Relaxed crystal structures

AlSiCN (P3m1), relaxed in r2SCAN+rVV10:
{"group": "P3m1", "cell": {"a": 3.085, "c": 10.053}, "sites": [["Si", "1b", "1/3", "2/3", 0], ["N", "1b", "1/3", "2/3", 0.1797], ["Al", "1c", "2/3", "1/3", 0.2439], ["N", "1c", "2/3", "1/3", 0.4285], ["Al", "1b", "1/3", "2/3", 0.4951], ["C", "1b", "1/3", "2/3", 0.6939], ["Si", "1c", "2/3", "1/3", 0.7504], ["C", "1c", "2/3", "1/3", 0.9441]]}

CaAl2C2 (P-3m1), relaxed in r2SCAN+rVV10:
{"group": "P-3m1", "cell": {"a": 3.456, "c": 6.233}, "sites": [["Ca", "1a", 0, 0, 0], ["Al", "2d", "1/3", "2/3", 0.6352], ["C", "2d", "1/3", "2/3", 0.2887]]}

MgAl3C2N (P63/mmc), relaxed in r2SCAN+rVV10:
{"group": "P6_3/mmc", "cell": {"a": 3.347, "c": 15.819}, "sites": [["Mg", "2a", 0, 0, 0], ["Al", "2c", "1/3", "2/3", 0.25], ["Al", "4f", "1/3", "2/3", 0.6259], ["C", "4f", "1/3", "2/3", 0.0997], ["N", "2d", "1/3", "2/3", 0.75]]}
